Relaxed crystal structures

Cu2ZnGeTe2S2 (P1), relaxed in r2SCAN+rVV10:
{"group": "P1", "cell": {"a": 5.639, "b": 5.633, "c": 6.918, "alpha": 114.12, "beta": 115, "gamma": 89.94}, "sites": [["Cu", "1a", 0, 0.956, 0], ["Cu", "1a", 0.1947, 0.7482, 0.4995], ["Zn", "1a", 0.7967, 0.2513, 0.5011], ["Ge", "1a", 0.5018, 0.5338, 0.0007], ["Te", "1a", 0.3696, 0.3835, 0.2574], ["Te", "1a", 0.616, 0.1126, 0.7413], ["S", "1a", 0.8759, 0.871, 0.2442], ["S", "1a", 0.1334, 0.636, 0.7581]]}

Cu2Al2TeSe3 (C2), relaxed in r2SCAN+rVV10:
{"group": "C2", "cell": {"a": 12.54, "b": 5.683, "c": 5.685, "beta": 116.29}, "sites": [["Cu", "4c", 0.131, 0, 0.8687], ["Al", "4c", 0.1296, 0.5255, 0.3916], ["Te", "2a", 0, 0.2566, 0], ["Se", "2b", 0, 0.7654, 0.5], ["Se", "4c", 0.2497, 0.265, 0.7468]]}

CuGa3As2Te2 (C2), relaxed in r2SCAN+rVV10:
{"group": "C2", "cell": {"a": 12.965, "b": 5.836, "c": 5.843, "beta": 116.22}, "sites": [["Ga", "4c", 0.2497, 0, 0.2899], ["Cu", "2a", 0, 0.518, 0], ["Ga", "2b", 0, 0.9513, 0.5], ["Te", "4c", 0.1215, 0.2479, 0.872], ["As", "4c", 0.1202, 0.7354, 0.3564]]}
